Relaxed surfaces of LuYCl6 (Fdd2)

Miller indices refer to the conventional cell with roughly a = 7.9 Å, b = 11.1 Å, c = 23.6 Å. A slab's termination, or an adsorbate's site, needn't be the most stable one. Unless it was free, the lattice is the bulk crystal's, which may come from another functional.

A (010) slab (24 Cl, 4 Lu and 4 Y atoms), relaxed in r2SCAN with the first 16 atoms held:
32
Lattice="7.6494 0 0 -3.8247 11.8428 0 0 0 24.0816" pbc="T T F"
Cl 1.891 11.038 10.44
Cl 1.897 6.69 10.493
Y 0 0.996 10.646
Cl 1.734 2.998 10.636
Lu 0 4.924 10.646
Cl 5.915 2.998 10.656
Cl -1.897 6.69 10.799
Cl -1.891 11.038 10.852
Cl 0.021 5.117 13.229
Cl 0.015 0.768 13.283
Y -1.912 6.917 13.436
Cl -0.178 8.919 13.446
Cl 4.003 8.919 13.425
Lu -1.912 10.845 13.436
Cl 3.809 0.768 13.589
Cl 3.804 5.117 13.642
Cl 4.428 0.398 6.47
Cl 3.344 5.387 6.571
Cl 3.59 8.946 7.45
Cl 0.199 8.874 7.769
Y 1.94 6.879 7.883
Lu 1.91 10.837 7.886
Cl 0.069 0.67 8.048
Cl -0.079 5.17 8.087
Cl -1.843 6.591 16.034
Cl -1.992 11.092 15.995
Y 3.852 0.958 16.198
Lu 3.823 4.915 16.196
Cl 2.112 2.953 16.313
Cl 5.502 3.025 16.631
Cl 1.432 11.308 17.51
Cl 2.516 6.32 17.612

A (010) slab (24 Cl, 4 Lu and 4 Y atoms), relaxed in r2SCAN with the first 16 atoms held:
32
Lattice="7.6494 0 0 -3.8247 11.8428 0 0 0 24.0816" pbc="T T F"
Cl 4.428 0.398 5.22
Cl 3.344 5.387 5.321
Cl 3.59 8.946 6.2
Cl 0.199 8.874 6.519
Y 1.94 6.879 6.633
Lu 1.91 10.837 6.636
Cl 0.069 0.67 6.798
Cl -0.079 5.17 6.837
Cl 1.897 6.69 9.243
Cl 1.891 11.038 9.19
Y 0 0.996 9.396
Cl 1.734 2.998 9.386
Cl 5.915 2.998 9.406
Lu 0 4.924 9.396
Cl -1.897 6.69 9.549
Cl -1.891 11.038 9.602
Cl 0.096 0.815 12.039
Cl -0.036 5.079 11.977
Y -1.929 6.927 12.197
Cl -0.167 8.893 12.17
Cl 4.026 8.965 12.187
Lu -1.863 10.857 12.19
Cl 4.008 0.65 12.345
Cl 3.608 5.31 12.51
Cl -1.923 11.111 14.742
Cl -1.781 6.605 14.788
Y 3.947 0.953 14.948
Lu 3.903 4.912 15.024
Cl 2.207 2.936 15.104
Cl 5.624 3.02 15.221
Cl 1.437 11.376 16.419
Cl 2.76 6.171 16.691

A (010) slab with CO added as an adsorbate (1 C, 24 Cl, 4 Lu, 1 O and 4 Y atoms), relaxed in r2SCAN with the first 16 atoms held:
34
Lattice="7.6494 0 0 -3.8247 11.8428 0 0 0 24.0816" pbc="T T F"
Cl 4.428 0.398 5.22
Cl 3.344 5.387 5.321
Cl 3.59 8.946 6.2
Cl 0.199 8.874 6.519
Y 1.94 6.879 6.633
Lu 1.91 10.837 6.636
Cl 0.069 0.67 6.798
Cl -0.079 5.17 6.837
Cl 1.897 6.69 9.243
Cl 1.891 11.038 9.19
Y 0 0.996 9.396
Cl 1.734 2.998 9.386
Cl 5.915 2.998 9.406
Lu 0 4.924 9.396
Cl -1.897 6.69 9.549
Cl -1.891 11.038 9.602
Cl 0.068 0.792 12.039
Cl 0.04 5.135 11.972
Cl -0.139 8.941 12.125
Cl 3.963 0.763 12.157
Y -1.893 6.941 12.202
Lu -1.844 10.885 12.187
Cl 4.056 8.976 12.273
Cl 3.825 5.255 12.775
Y 4.229 0.984 14.739
Cl 6.056 2.927 14.736
Cl -1.74 11.245 14.726
Cl -1.54 6.813 14.82
Lu 4.486 4.859 15.35
Cl 2.668 2.991 15.483
C 2.603 6.553 15.701
Cl 1.862 11.2 15.821
O 1.823 7.309 15.976
Cl 4.642 5.194 17.722

A (010) slab with CO added as an adsorbate (1 C, 24 Cl, 4 Lu, 1 O and 4 Y atoms), relaxed in r2SCAN with the first 16 atoms held:
34
Lattice="7.6494 0 0 -3.8247 11.8428 0 0 0 24.0816" pbc="T T F"
Cl 4.428 0.398 5.22
Cl 3.344 5.387 5.321
Cl 3.59 8.946 6.2
Cl 0.199 8.874 6.519
Y 1.94 6.879 6.633
Lu 1.91 10.837 6.636
Cl 0.069 0.67 6.798
Cl -0.079 5.17 6.837
Cl 1.897 6.69 9.243
Cl 1.891 11.038 9.19
Y 0 0.996 9.396
Cl 1.734 2.998 9.386
Cl 5.915 2.998 9.406
Lu 0 4.924 9.396
Cl -1.897 6.69 9.549
Cl -1.891 11.038 9.602
Cl 0.086 0.803 12.042
Cl 0.011 5.121 11.97
Cl 3.98 0.726 12.21
Y -1.895 6.95 12.195
Cl -0.137 8.924 12.151
Cl 4.055 8.982 12.238
Lu -1.84 10.88 12.188
Cl 3.68 5.311 12.546
Cl 5.785 3.067 14.627
Cl -1.766 11.198 14.735
Y 4.154 1.004 14.818
Cl -1.688 6.689 14.812
Lu 4.014 4.99 15.081
Cl 2.557 2.906 15.693
Cl 2.515 6.478 16.24
Cl 1.754 11.482 16.242
C 5.044 4.85 17.408
O 5.453 4.861 18.452

A (010) slab with CO added as an adsorbate (1 C, 24 Cl, 4 Lu, 1 O and 4 Y atoms), relaxed in r2SCAN with the first 16 atoms held:
34
Lattice="7.6494 0 0 -3.8247 11.8428 0 0 0 24.0816" pbc="T T F"
Cl 4.428 0.398 5.22
Cl 3.344 5.387 5.321
Cl 3.59 8.946 6.2
Cl 0.199 8.874 6.519
Y 1.94 6.879 6.633
Lu 1.91 10.837 6.636
Cl 0.069 0.67 6.798
Cl -0.079 5.17 6.837
Cl 1.897 6.69 9.243
Cl 1.891 11.038 9.19
Y 0 0.996 9.396
Cl 1.734 2.998 9.386
Cl 5.915 2.998 9.406
Lu 0 4.924 9.396
Cl -1.897 6.69 9.549
Cl -1.891 11.038 9.602
Cl -0.001 5.104 11.973
Cl 0.109 0.824 12.051
Cl -0.107 8.951 12.102
Cl 3.99 0.775 12.17
Y -1.867 6.985 12.191
Lu -1.811 10.91 12.187
Cl 4.085 9.013 12.269
Cl 3.695 5.376 12.57
Y 4.258 0.925 14.78
Cl -1.642 6.654 14.79
Cl -1.648 11.116 14.752
Cl 2.446 2.928 14.901
Lu 4.119 4.882 15.068
Cl 5.837 3.018 15.364
Cl 2.14 11.145 15.477
Cl 3.129 5.889 16.988
C 3.724 0.803 17.371
O 3.543 0.674 18.469
